Relaxed structures from a DFT study of Ru(EtCp)2 adsorbed on TiN(111), with a full layer of NH in the places of the next N

They can include metastable forms and reference structures, such as a clean host or a free molecule. Learned potentials proposed many of the starting structures, and made any amorphous part.

A slab (C14H37N76O19RuTi76), relaxed in r2SCAN+rVV10 with the first 76 atoms held:
223
Lattice="13.0203 0 0 -6.5102 11.2759 0 0 0 34" pbc="T T F"
O 1.713 0.198 5
O 6.853 0.791 5
O 11.992 1.385 5
O 4.112 1.978 5
O 9.251 2.572 5
O 1.371 3.165 5
O 6.51 3.759 5
O -1.371 4.352 5
O 3.769 4.946 5
O 8.909 5.539 5
O 1.028 6.133 5
O 6.168 6.726 5
O -1.713 7.319 5
O 3.426 7.913 5
O -4.454 8.506 5
O 0.685 9.1 5
O 5.825 9.693 5
O -2.056 10.287 5
O 3.084 10.88 5
Ti 3.426 0.396 5.95
Ti 8.566 0.989 5.95
Ti 0.685 1.583 5.95
Ti 5.825 2.176 5.95
Ti 10.964 2.769 5.95
Ti 3.084 3.363 5.95
Ti 8.223 3.957 5.95
Ti 0.343 4.55 5.95
Ti 5.482 5.143 5.95
Ti -2.398 5.737 5.95
Ti 2.741 6.33 5.95
Ti 7.881 6.924 5.95
Ti 0 7.517 5.95
Ti 5.14 8.111 5.95
Ti -2.741 8.704 5.95
Ti 2.398 9.298 5.95
Ti -5.482 9.891 5.95
Ti -0.343 10.485 5.95
Ti 4.797 11.078 5.95
N 0 0 7.17
N 5.14 0.594 7.17
N 10.279 1.187 7.17
N 2.398 1.78 7.17
N 7.538 2.374 7.17
N -0.343 2.967 7.17
N 4.797 3.561 7.17
N 9.937 4.154 7.17
N 2.056 4.748 7.17
N 7.195 5.341 7.17
N -0.685 5.935 7.17
N 4.454 6.528 7.17
N -3.426 7.122 7.17
N 1.713 7.715 7.17
N 6.853 8.309 7.17
N -1.028 8.902 7.17
N 4.112 9.495 7.17
N -3.769 10.089 7.17
N 1.371 10.682 7.17
Ti 1.713 0.198 8.389
Ti 6.853 0.791 8.389
Ti 11.992 1.385 8.389
Ti 4.112 1.978 8.389
Ti 9.251 2.572 8.389
Ti 1.371 3.165 8.389
Ti 6.51 3.759 8.389
Ti -1.371 4.352 8.389
Ti 3.769 4.946 8.389
Ti 8.909 5.539 8.389
Ti 1.028 6.133 8.389
Ti 6.168 6.726 8.389
Ti -1.713 7.319 8.389
Ti 3.426 7.913 8.389
Ti -4.454 8.506 8.389
Ti 0.685 9.1 8.389
Ti 5.825 9.693 8.389
Ti -2.056 10.287 8.389
Ti 3.084 10.88 8.389
N 3.427 0.396 9.611
N 8.566 0.99 9.609
N 0.687 1.583 9.611
N 5.825 2.176 9.61
N 10.965 2.77 9.61
N 3.084 3.363 9.611
N 8.224 3.957 9.609
N 0.344 4.55 9.61
N 5.483 5.144 9.61
N -2.398 5.736 9.609
N 2.742 6.331 9.609
N 7.881 6.924 9.609
N 0.001 7.517 9.609
N 5.141 8.111 9.609
N -2.74 8.705 9.609
N 2.398 9.298 9.608
N -5.481 9.892 9.61
N -0.343 10.485 9.609
N 4.798 11.078 9.609
Ti 0.002 0 10.834
Ti 5.143 0.594 10.833
Ti 10.28 1.188 10.829
Ti 2.4 1.781 10.839
Ti 7.541 2.375 10.831
Ti -0.341 2.967 10.832
Ti 4.799 3.562 10.831
Ti 9.939 4.155 10.832
Ti 2.058 4.749 10.832
Ti 7.199 5.341 10.83
Ti -0.685 5.937 10.83
Ti 4.456 6.528 10.832
Ti -3.425 7.12 10.829
Ti 1.714 7.716 10.828
Ti 6.854 8.307 10.83
Ti -1.025 8.903 10.83
Ti 4.112 9.494 10.829
Ti -3.768 10.09 10.833
Ti 1.372 10.685 10.832
N 11.993 1.386 12.05
N 6.512 3.759 12.049
N -1.371 4.352 12.049
N 1.028 6.134 12.047
N 6.169 6.728 12.05
N -1.712 7.317 12.048
N 3.427 7.914 12.048
N -4.455 8.505 12.048
N 0.684 9.1 12.049
N 5.826 9.691 12.049
N 3.083 10.881 12.047
N 1.714 0.197 12.057
N 6.853 0.791 12.052
N 4.112 1.979 12.054
N 9.251 2.572 12.051
N 1.372 3.165 12.054
N 3.77 4.945 12.051
N 8.909 5.539 12.051
N -2.054 10.288 12.05
Ti 3.426 0.394 13.292
Ti 8.563 0.989 13.283
Ti 0.687 1.582 13.293
Ti 5.824 2.174 13.281
Ti 10.962 2.767 13.282
Ti 3.088 3.368 13.292
Ti 8.222 3.958 13.285
Ti 0.343 4.548 13.277
Ti 5.484 5.149 13.277
Ti -2.397 5.735 13.284
Ti 2.745 6.337 13.278
Ti 7.883 6.925 13.283
Ti 0.003 7.514 13.282
Ti 5.143 8.117 13.288
Ti -2.734 8.697 13.27
Ti 2.398 9.299 13.276
Ti -5.479 9.892 13.287
Ti -0.343 10.483 13.288
Ti 4.79 11.079 13.272
N 2.055 4.752 14.35
N 6.505 11.275 14.348
N 5.14 0.592 14.36
N 10.28 1.185 14.353
N 2.4 1.783 14.356
N 7.537 2.374 14.356
N -0.344 2.967 14.354
N 4.802 3.563 14.353
N 9.937 4.153 14.356
N 7.195 5.341 14.355
N -0.682 5.931 14.354
N 4.455 6.531 14.353
N -3.424 7.122 14.354
N 1.715 7.715 14.353
N 6.855 8.311 14.359
N -1.027 8.899 14.355
N 4.111 9.498 14.351
N -3.764 10.082 14.351
N 1.372 10.681 14.355
H 5.125 0.606 15.375
H 10.28 1.18 15.368
H 2.42 1.794 15.372
H 7.546 2.372 15.371
H -0.35 2.977 15.368
H 4.898 3.587 15.362
H 9.941 4.151 15.37
H 2.016 4.836 15.358
H 7.196 5.346 15.37
H -0.683 5.931 15.369
H 4.461 6.521 15.368
H -3.422 7.121 15.368
H 1.707 7.74 15.366
H 6.865 8.305 15.374
H -1.024 8.889 15.37
H 4.08 9.493 15.364
H -3.713 9.98 15.358
H 1.375 10.677 15.37
H 6.413 11.23 15.355
H 1.685 0.119 16.317
H 3.125 3.489 16.379
H -0.616 1.49 16.918
H 0.515 4.133 16.956
H 1.776 6.303 17.11
H 5.231 10.336 17.071
C 1.734 0.094 17.396
H 10.384 0.124 17.467
C 3.157 3.442 17.458
H 0.071 6.53 17.52
C 0.999 6.046 17.834
H -2.745 10.509 17.792
C 4.867 11.075 17.79
C 12.35 0.979 17.886
H 5.182 2.575 17.868
C 0.833 4.526 17.927
C 4.247 2.96 18.245
C -3.677 10.898 18.177
C 0.697 0.527 18.285
C 2.105 3.857 18.337
Ru 2.489 1.727 18.626
H 11.976 1.711 18.609
H 0.041 4.281 18.642
H 1.293 6.464 18.799
H 4.766 10.575 18.755
C 1.169 0.313 19.62
C 3.879 3.077 19.621
C -4.027 11.034 19.555
C 2.562 3.631 19.676
H -3.408 10.765 20.398
H 0.617 0.534 20.523
H 4.488 2.797 20.466
H 2.002 3.847 20.575

A slab (C14H37N76O19RuTi76), relaxed in r2SCAN+rVV10 with the first 76 atoms held:
223
Lattice="13.0203 0 0 -6.5102 11.2759 0 0 0 34" pbc="T T F"
O 1.713 0.198 5
O 6.853 0.791 5
O 11.992 1.385 5
O 4.112 1.978 5
O 9.251 2.572 5
O 1.371 3.165 5
O 6.51 3.759 5
O -1.371 4.352 5
O 3.769 4.946 5
O 8.909 5.539 5
O 1.028 6.133 5
O 6.168 6.726 5
O -1.713 7.319 5
O 3.426 7.913 5
O -4.454 8.506 5
O 0.685 9.1 5
O 5.825 9.693 5
O -2.056 10.287 5
O 3.084 10.88 5
Ti 3.426 0.396 5.95
Ti 8.566 0.989 5.95
Ti 0.685 1.583 5.95
Ti 5.825 2.176 5.95
Ti 10.964 2.769 5.95
Ti 3.084 3.363 5.95
Ti 8.223 3.957 5.95
Ti 0.343 4.55 5.95
Ti 5.482 5.143 5.95
Ti -2.398 5.737 5.95
Ti 2.741 6.33 5.95
Ti 7.881 6.924 5.95
Ti 0 7.517 5.95
Ti 5.14 8.111 5.95
Ti -2.741 8.704 5.95
Ti 2.398 9.298 5.95
Ti -5.482 9.891 5.95
Ti -0.343 10.485 5.95
Ti 4.797 11.078 5.95
N 0 0 7.17
N 5.14 0.594 7.17
N 10.279 1.187 7.17
N 2.398 1.78 7.17
N 7.538 2.374 7.17
N -0.343 2.967 7.17
N 4.797 3.561 7.17
N 9.937 4.154 7.17
N 2.056 4.748 7.17
N 7.195 5.341 7.17
N -0.685 5.935 7.17
N 4.454 6.528 7.17
N -3.426 7.122 7.17
N 1.713 7.715 7.17
N 6.853 8.309 7.17
N -1.028 8.902 7.17
N 4.112 9.495 7.17
N -3.769 10.089 7.17
N 1.371 10.682 7.17
Ti 1.713 0.198 8.389
Ti 6.853 0.791 8.389
Ti 11.992 1.385 8.389
Ti 4.112 1.978 8.389
Ti 9.251 2.572 8.389
Ti 1.371 3.165 8.389
Ti 6.51 3.759 8.389
Ti -1.371 4.352 8.389
Ti 3.769 4.946 8.389
Ti 8.909 5.539 8.389
Ti 1.028 6.133 8.389
Ti 6.168 6.726 8.389
Ti -1.713 7.319 8.389
Ti 3.426 7.913 8.389
Ti -4.454 8.506 8.389
Ti 0.685 9.1 8.389
Ti 5.825 9.693 8.389
Ti -2.056 10.287 8.389
Ti 3.084 10.88 8.389
N 3.427 0.396 9.61
N 8.566 0.989 9.61
N 0.685 1.583 9.609
N 5.826 2.176 9.609
N 10.965 2.77 9.61
N 3.084 3.364 9.609
N 8.224 3.957 9.609
N 0.343 4.551 9.61
N 5.482 5.144 9.609
N -2.398 5.738 9.611
N 2.74 6.331 9.61
N 7.882 6.925 9.61
N 0 7.518 9.612
N 5.139 8.111 9.609
N -2.74 8.705 9.611
N 2.398 9.298 9.611
N -5.481 9.892 9.61
N -0.343 10.484 9.611
N 4.797 11.078 9.61
Ti 0.002 0.001 10.832
Ti 5.142 0.595 10.833
Ti 10.282 1.187 10.831
Ti 2.398 1.783 10.831
Ti 7.54 2.374 10.832
Ti -0.342 2.968 10.831
Ti 4.797 3.562 10.828
Ti 9.938 4.154 10.831
Ti 2.057 4.749 10.831
Ti 7.196 5.34 10.829
Ti -0.684 5.937 10.835
Ti 4.455 6.531 10.832
Ti -3.424 7.122 10.835
Ti 1.715 7.716 10.834
Ti 6.853 8.31 10.83
Ti -1.026 8.903 10.84
Ti 4.113 9.497 10.832
Ti -3.768 10.09 10.833
Ti 1.372 10.684 10.832
N 1.713 0.198 12.05
N 4.111 1.98 12.048
N 1.371 3.165 12.05
N 6.511 3.76 12.048
N 3.767 4.947 12.049
N 8.909 5.537 12.049
N 6.166 6.727 12.047
N 6.853 0.791 12.053
N 11.992 1.385 12.052
N 9.252 2.573 12.051
N -1.371 4.352 12.05
N 1.028 6.135 12.053
N -1.713 7.32 12.059
N 3.425 7.913 12.052
N -4.454 8.508 12.051
N 0.685 9.101 12.056
N 5.824 9.694 12.051
N -2.055 10.287 12.055
N 3.085 10.881 12.051
Ti 3.427 0.396 13.278
Ti 8.566 0.994 13.281
Ti 0.686 1.581 13.283
Ti 5.828 2.183 13.278
Ti 10.966 2.772 13.285
Ti 3.085 3.362 13.282
Ti 8.226 3.962 13.287
Ti 0.347 4.546 13.276
Ti 5.481 5.145 13.276
Ti -2.396 5.738 13.287
Ti 2.739 6.33 13.288
Ti 7.874 6.925 13.274
Ti -0.002 7.517 13.296
Ti 5.136 8.112 13.283
Ti -2.739 8.704 13.296
Ti 2.396 9.297 13.282
Ti -5.484 9.89 13.282
Ti -0.341 10.491 13.293
Ti 4.796 11.079 13.286
N 0.001 -0.001 14.356
N 5.138 0.6 14.351
N 10.278 1.187 14.356
N 2.4 1.779 14.353
N 7.538 2.377 14.354
N -0.341 2.968 14.355
N 4.798 3.562 14.352
N 9.938 4.157 14.359
N 2.056 4.746 14.357
N 7.194 5.344 14.351
N -0.683 5.931 14.357
N 4.455 6.527 14.355
N -3.433 7.12 14.351
N 1.714 7.715 14.361
N 6.852 8.308 14.353
N -1.027 8.906 14.362
N 4.11 9.496 14.357
N -3.771 10.09 14.354
N 1.373 10.685 14.359
H 5.111 0.687 15.36
H 10.28 1.191 15.371
H 2.395 1.781 15.367
H 7.541 2.369 15.369
H -0.34 2.966 15.37
H 4.79 3.585 15.366
H 9.946 4.152 15.374
H 2.061 4.741 15.371
H 7.165 5.337 15.364
H -0.649 5.858 15.369
H 4.458 6.522 15.37
H -3.513 7.063 15.359
H 1.707 7.726 15.376
H 6.849 8.305 15.366
H -1.009 8.938 15.378
H 4.117 9.493 15.371
H -3.768 10.098 15.368
H 1.448 10.694 15.37
H -6.505 11.273 15.371
H -1.803 7.328 16.44
H -0.34 10.702 16.545
H 3.516 0.133 16.85
H -4.185 8.625 16.851
H 8.165 6.212 17.145
H 4.734 2.307 17.198
H 2.993 2.514 17.439
H 6.794 7.294 17.424
C -1.827 7.326 17.521
C -0.416 10.686 17.624
C 3.888 2.024 17.831
C 7.776 6.996 17.8
C -4.276 8.182 17.849
C 3.729 0.501 17.859
H 0.185 6.504 18.068
C -2.926 7.761 18.332
H 1.568 9.854 18.255
C -0.775 6.886 18.382
C -1.551 11.113 18.387
H 2.871 0.231 18.482
H -4.677 8.959 18.506
C 0.596 10.238 18.528
H 4.079 2.412 18.833
H 7.644 6.563 18.793
Ru -1.178 8.994 18.768
C -1.216 7.042 19.732
C -2.54 7.579 19.7
C -1.225 10.925 19.769
C 0.095 10.385 19.857
H -0.647 6.797 20.616
H -3.153 7.807 20.559
H -1.873 11.159 20.601
H 0.621 10.135 20.765

A slab (C14H37N76O19RuTi76), relaxed in r2SCAN+rVV10 with the first 76 atoms held:
223
Lattice="13.0203 0 0 -6.5102 11.2759 0 0 0 34" pbc="T T F"
O 1.713 0.198 5
O 6.853 0.791 5
O 11.992 1.385 5
O 4.112 1.978 5
O 9.251 2.572 5
O 1.371 3.165 5
O 6.51 3.759 5
O -1.371 4.352 5
O 3.769 4.946 5
O 8.909 5.539 5
O 1.028 6.133 5
O 6.168 6.726 5
O -1.713 7.319 5
O 3.426 7.913 5
O -4.454 8.506 5
O 0.685 9.1 5
O 5.825 9.693 5
O -2.056 10.287 5
O 3.084 10.88 5
Ti 3.426 0.396 5.95
Ti 8.566 0.989 5.95
Ti 0.685 1.583 5.95
Ti 5.825 2.176 5.95
Ti 10.964 2.769 5.95
Ti 3.084 3.363 5.95
Ti 8.223 3.957 5.95
Ti 0.343 4.55 5.95
Ti 5.482 5.143 5.95
Ti -2.398 5.737 5.95
Ti 2.741 6.33 5.95
Ti 7.881 6.924 5.95
Ti 0 7.517 5.95
Ti 5.14 8.111 5.95
Ti -2.741 8.704 5.95
Ti 2.398 9.298 5.95
Ti -5.482 9.891 5.95
Ti -0.343 10.485 5.95
Ti 4.797 11.078 5.95
N 0 0 7.17
N 5.14 0.594 7.17
N 10.279 1.187 7.17
N 2.398 1.78 7.17
N 7.538 2.374 7.17
N -0.343 2.967 7.17
N 4.797 3.561 7.17
N 9.937 4.154 7.17
N 2.056 4.748 7.17
N 7.195 5.341 7.17
N -0.685 5.935 7.17
N 4.454 6.528 7.17
N -3.426 7.122 7.17
N 1.713 7.715 7.17
N 6.853 8.309 7.17
N -1.028 8.902 7.17
N 4.112 9.495 7.17
N -3.769 10.089 7.17
N 1.371 10.682 7.17
Ti 1.713 0.198 8.389
Ti 6.853 0.791 8.389
Ti 11.992 1.385 8.389
Ti 4.112 1.978 8.389
Ti 9.251 2.572 8.389
Ti 1.371 3.165 8.389
Ti 6.51 3.759 8.389
Ti -1.371 4.352 8.389
Ti 3.769 4.946 8.389
Ti 8.909 5.539 8.389
Ti 1.028 6.133 8.389
Ti 6.168 6.726 8.389
Ti -1.713 7.319 8.389
Ti 3.426 7.913 8.389
Ti -4.454 8.506 8.389
Ti 0.685 9.1 8.389
Ti 5.825 9.693 8.389
Ti -2.056 10.287 8.389
Ti 3.084 10.88 8.389
N 3.427 0.395 9.608
N 8.568 0.989 9.609
N 0.685 1.583 9.611
N 5.827 2.176 9.608
N 10.966 2.769 9.611
N 3.084 3.363 9.609
N 8.223 3.957 9.609
N 0.343 4.55 9.61
N 5.483 5.144 9.609
N -2.398 5.737 9.609
N 2.742 6.331 9.61
N 7.881 6.925 9.609
N 0.001 7.518 9.61
N 5.14 8.111 9.61
N -2.74 8.705 9.609
N 2.399 9.297 9.61
N -5.482 9.892 9.61
N -0.342 10.485 9.609
N 4.798 11.079 9.611
Ti 0.002 0.002 10.837
Ti 5.142 0.596 10.829
Ti 10.281 1.187 10.836
Ti 2.4 1.778 10.829
Ti 7.54 2.374 10.831
Ti -0.341 2.967 10.834
Ti 4.802 3.561 10.826
Ti 9.937 4.154 10.827
Ti 2.058 4.75 10.832
Ti 7.199 5.343 10.832
Ti -0.683 5.936 10.832
Ti 4.458 6.528 10.831
Ti -3.427 7.125 10.829
Ti 1.714 7.713 10.837
Ti 6.854 8.31 10.831
Ti -1.027 8.903 10.829
Ti 4.114 9.496 10.83
Ti -3.766 10.089 10.832
Ti 1.373 10.682 10.829
N 6.854 0.791 12.049
N 4.115 1.976 12.044
N 9.252 2.573 12.05
N 1.369 3.163 12.048
N 6.51 3.758 12.05
N -1.371 4.351 12.048
N 3.772 4.949 12.046
N 8.907 5.539 12.048
N -1.713 7.322 12.048
N 0.685 9.101 12.05
N -2.055 10.286 12.049
N 1.713 0.201 12.054
N 11.996 1.387 12.058
N 1.029 6.133 12.056
N 6.168 6.726 12.051
N 3.428 7.912 12.052
N -4.454 8.506 12.051
N 5.825 9.693 12.052
N 3.085 10.879 12.051
Ti 3.426 0.392 13.28
Ti 8.563 0.989 13.281
Ti 0.688 1.588 13.302
Ti 5.824 2.176 13.283
Ti 10.967 2.772 13.289
Ti 3.089 3.361 13.257
Ti 8.223 3.954 13.279
Ti 0.349 4.559 13.284
Ti 5.482 5.142 13.285
Ti -2.405 5.735 13.269
Ti 2.741 6.332 13.294
Ti 7.88 6.923 13.283
Ti 0.002 7.52 13.286
Ti 5.141 8.111 13.284
Ti -2.739 8.701 13.286
Ti 2.401 9.303 13.283
Ti -5.478 9.889 13.281
Ti -0.342 10.486 13.277
Ti 4.8 11.079 13.287
N 10.276 1.188 14.347
N 2.064 4.742 14.345
N -0.692 5.936 14.345
N 5.139 0.593 14.354
N 2.406 1.785 14.352
N 7.538 2.373 14.355
N -0.342 2.977 14.36
N 4.794 3.558 14.352
N 9.938 4.155 14.355
N 7.196 5.34 14.354
N 4.455 6.527 14.359
N -3.425 7.117 14.352
N 1.715 7.719 14.357
N 6.855 8.308 14.355
N -1.027 8.901 14.356
N 4.113 9.497 14.357
N -3.767 10.087 14.355
N 1.371 10.684 14.354
N -6.509 11.273 14.358
H 2.151 4.61 15.347
H 5.148 0.585 15.368
H 10.259 1.167 15.359
H 2.504 1.807 15.361
H 7.54 2.372 15.369
H -0.335 3.102 15.368
H 4.789 3.554 15.367
H 9.904 4.157 15.37
H 7.2 5.337 15.369
H -0.81 5.974 15.35
H 4.461 6.532 15.373
H -3.424 7.121 15.365
H 1.717 7.72 15.372
H 6.859 8.311 15.37
H -1.013 8.94 15.37
H 4.101 9.479 15.372
H -3.765 10.092 15.37
H 1.369 10.674 15.369
H 6.526 11.221 15.371
H 0.719 1.75 16.392
H 0.768 5.5 16.377
H 11.105 2.391 16.959
H -1.58 7.519 17.01
H 4.732 11.159 17.02
H -1.892 5.045 17.107
H 9.623 0.432 17.471
C 0.757 1.792 17.471
C 0.852 5.465 17.453
H -3.186 7.14 17.646
C 10.674 0.435 17.774
H 3.068 5.399 17.776
C -2.115 7.062 17.847
H 2.953 1.68 17.91
C 11.207 1.863 17.914
C -1.691 5.603 18.029
C 2.072 5.416 18.195
C 1.938 1.751 18.273
C -0.38 1.884 18.337
C -0.243 5.476 18.377
H 10.604 2.414 18.642
Ru 0.889 3.633 18.648
H -1.897 7.647 18.743
H 4.246 11.17 18.718
H -2.294 5.135 18.814
C 1.54 1.809 19.644
C 1.741 5.405 19.584
C 0.114 1.888 19.682
C 0.317 5.446 19.695
H 2.442 5.374 20.405
H 2.199 1.793 20.499
H -0.495 1.943 20.573
H -0.247 5.452 20.616

The free adsorbate (C14H18Ru), relaxed in r2SCAN+rVV10:
33
C14H18Ru
Ru 1.081 -0.461 0.325
C 1.727 1.238 -0.869
C 0.678 1.656 0.014
C -0.616 2.287 -0.384
C -0.502 3.808 -0.502
C 1.15 1.454 1.352
C 2.471 0.913 1.293
C 2.828 0.779 -0.084
H 1.685 1.269 -1.948
H -0.944 1.865 -1.338
H -1.384 2.03 0.352
H -0.197 4.248 0.449
H -1.455 4.252 -0.793
H 0.245 4.083 -1.249
H 0.596 1.678 2.251
H 3.09 0.653 2.137
H 3.765 0.4 -0.462
C -0.251 -1.866 1.312
C -0.714 -1.641 -0.025
C -2.065 -1.145 -0.422
C -3.075 -2.284 -0.573
C 0.323 -2.083 -0.909
C 1.414 -2.569 -0.125
C 1.058 -2.434 1.252
H -0.806 -1.643 2.212
H -2.423 -0.431 0.325
H -1.985 -0.595 -1.365
H -3.186 -2.83 0.365
H -2.746 -2.995 -1.333
H -4.056 -1.905 -0.865
H 0.28 -2.052 -1.987
H 2.342 -2.968 -0.504
H 1.669 -2.715 2.096

A slab (C14H37N76O19RuTi76), relaxed in rev-vdW-DF2 with the first 76 atoms held:
223
Lattice="13.0385 0 0 -6.5193 11.2917 0 0 0 34.0476" pbc="T T F"
O 1.715 0.198 5.007
O 6.863 0.792 5.007
O 12.009 1.387 5.007
O 4.118 1.981 5.007
O 9.264 2.576 5.007
O 1.373 3.169 5.007
O 6.519 3.764 5.007
O -1.373 4.358 5.007
O 3.774 4.953 5.007
O 8.921 5.547 5.007
O 1.029 6.142 5.007
O 6.177 6.735 5.007
O -1.715 7.329 5.007
O 3.431 7.924 5.007
O -4.46 8.518 5.007
O 0.686 9.113 5.007
O 5.833 9.707 5.007
O -2.059 10.301 5.007
O 3.088 10.895 5.007
Ti 3.431 0.397 5.958
Ti 8.578 0.99 5.958
Ti 0.686 1.585 5.958
Ti 5.833 2.179 5.958
Ti 10.979 2.773 5.958
Ti 3.088 3.368 5.958
Ti 8.234 3.962 5.958
Ti 0.344 4.556 5.958
Ti 5.49 5.15 5.958
Ti -2.401 5.745 5.958
Ti 2.745 6.339 5.958
Ti 7.892 6.934 5.958
Ti 0 7.527 5.958
Ti 5.147 8.122 5.958
Ti -2.745 8.716 5.958
Ti 2.401 9.311 5.958
Ti -5.49 9.905 5.958
Ti -0.344 10.5 5.958
Ti 4.804 11.094 5.958
N 0 0 7.18
N 5.147 0.595 7.18
N 10.293 1.189 7.18
N 2.401 1.782 7.18
N 7.549 2.377 7.18
N -0.344 2.971 7.18
N 4.804 3.566 7.18
N 9.951 4.16 7.18
N 2.059 4.755 7.18
N 7.205 5.348 7.18
N -0.686 5.943 7.18
N 4.46 6.537 7.18
N -3.431 7.132 7.18
N 1.715 7.726 7.18
N 6.863 8.321 7.18
N -1.029 8.915 7.18
N 4.118 9.508 7.18
N -3.774 10.103 7.18
N 1.373 10.697 7.18
Ti 1.715 0.198 8.401
Ti 6.863 0.792 8.401
Ti 12.009 1.387 8.401
Ti 4.118 1.981 8.401
Ti 9.264 2.576 8.401
Ti 1.373 3.169 8.401
Ti 6.519 3.764 8.401
Ti -1.373 4.358 8.401
Ti 3.774 4.953 8.401
Ti 8.921 5.547 8.401
Ti 1.029 6.142 8.401
Ti 6.177 6.735 8.401
Ti -1.715 7.329 8.401
Ti 3.431 7.924 8.401
Ti -4.46 8.518 8.401
Ti 0.686 9.113 8.401
Ti 5.833 9.707 8.401
Ti -2.059 10.301 8.401
Ti 3.088 10.895 8.401
N 3.431 0.397 9.624
N 8.578 0.991 9.622
N 0.687 1.585 9.624
N 5.833 2.179 9.623
N 10.98 2.774 9.623
N 3.088 3.367 9.624
N 8.235 3.962 9.623
N 0.344 4.556 9.623
N 5.491 5.151 9.623
N -2.401 5.744 9.622
N 2.745 6.34 9.622
N 7.892 6.934 9.622
N 0.001 7.528 9.622
N 5.148 8.123 9.622
N -2.744 8.717 9.622
N 2.401 9.311 9.622
N -5.489 9.905 9.623
N -0.343 10.5 9.623
N 4.805 11.094 9.622
Ti 5.149 0.594 10.849
Ti 10.294 1.189 10.846
Ti 7.551 2.378 10.847
Ti -0.342 2.972 10.848
Ti 4.806 3.567 10.847
Ti 9.952 4.16 10.848
Ti 2.061 4.755 10.849
Ti 7.209 5.349 10.846
Ti -0.687 5.945 10.847
Ti 4.462 6.537 10.848
Ti -3.43 7.13 10.845
Ti 1.716 7.726 10.845
Ti 6.863 8.319 10.846
Ti -1.027 8.915 10.846
Ti 4.117 9.508 10.845
Ti -3.773 10.104 10.849
Ti 1.374 10.699 10.848
Ti 0.002 0 10.85
Ti 2.403 1.783 10.855
N 1.716 0.198 12.073
N 6.862 0.792 12.067
N 12.01 1.388 12.066
N 4.118 1.981 12.07
N 9.263 2.575 12.067
N 1.374 3.169 12.07
N 6.521 3.764 12.065
N -1.373 4.358 12.066
N 3.775 4.952 12.067
N 8.921 5.546 12.067
N 1.03 6.142 12.064
N 6.178 6.737 12.066
N -1.714 7.328 12.064
N 3.432 7.925 12.065
N -4.461 8.517 12.064
N 0.685 9.113 12.066
N 5.834 9.705 12.065
N -2.057 10.302 12.066
N 3.087 10.896 12.063
Ti 3.431 0.394 13.307
Ti 8.575 0.991 13.297
Ti 0.688 1.585 13.309
Ti 5.832 2.176 13.295
Ti 10.978 2.771 13.298
Ti 3.092 3.373 13.307
Ti 8.234 3.962 13.3
Ti 0.344 4.555 13.294
Ti 5.492 5.156 13.292
Ti -2.401 5.742 13.298
Ti 2.749 6.345 13.294
Ti 7.895 6.935 13.298
Ti 0.003 7.525 13.298
Ti 5.15 8.128 13.301
Ti -2.738 8.709 13.286
Ti 2.401 9.312 13.292
Ti -5.486 9.906 13.302
Ti -0.344 10.497 13.302
Ti 4.797 11.095 13.287
N 5.147 0.593 14.386
N 10.294 1.187 14.379
N 2.404 1.785 14.383
N 7.547 2.377 14.382
N -0.344 2.97 14.381
N 4.808 3.567 14.378
N 9.951 4.159 14.382
N 2.059 4.758 14.376
N 7.204 5.348 14.381
N -0.683 5.94 14.381
N 4.462 6.54 14.379
N -3.429 7.132 14.38
N 1.718 7.726 14.379
N 6.865 8.323 14.385
N -1.029 8.911 14.381
N 4.117 9.511 14.377
N -3.77 10.097 14.376
N 1.374 10.696 14.381
N 6.515 11.291 14.374
H 5.138 0.604 15.41
H 10.286 1.181 15.403
H 2.425 1.796 15.408
H 7.555 2.374 15.407
H -0.354 2.979 15.405
H 4.904 3.591 15.397
H 9.952 4.158 15.406
H 2.031 4.829 15.395
H 7.206 5.355 15.405
H -0.69 5.945 15.404
H 4.47 6.534 15.404
H -3.427 7.131 15.404
H 1.714 7.745 15.402
H 6.874 8.315 15.409
H -1.026 8.902 15.405
H 4.094 9.505 15.4
H -3.724 10 15.393
H 1.375 10.692 15.405
H 6.432 11.25 15.391
H 1.692 0.122 16.409
H 3.167 3.484 16.486
H -0.602 1.508 17.044
H 0.535 4.108 17.036
H 1.766 6.313 17.227
H 5.212 10.366 17.181
C 1.75 0.089 17.495
H 10.391 0.17 17.605
C 3.186 3.434 17.573
H 0.037 6.5 17.616
C 0.978 6.03 17.942
H -2.727 10.503 17.867
C 4.869 11.111 17.916
C 12.384 0.985 18.014
H 5.228 2.585 18.007
C 0.839 4.502 18.022
C -3.66 10.897 18.265
C 0.716 0.517 18.399
C 4.276 2.961 18.376
C 2.117 3.844 18.444
Ru 2.516 1.713 18.74
H 0.034 4.237 18.729
H 12.023 1.722 18.751
H 1.249 6.451 18.922
H 4.765 10.6 18.885
C 1.2 0.287 19.734
C -4.001 11.019 19.653
C 3.89 3.078 19.753
C 2.564 3.622 19.793
H -3.373 10.734 20.493
H 0.651 0.497 20.649
H 4.498 2.806 20.612
H 1.989 3.839 20.692
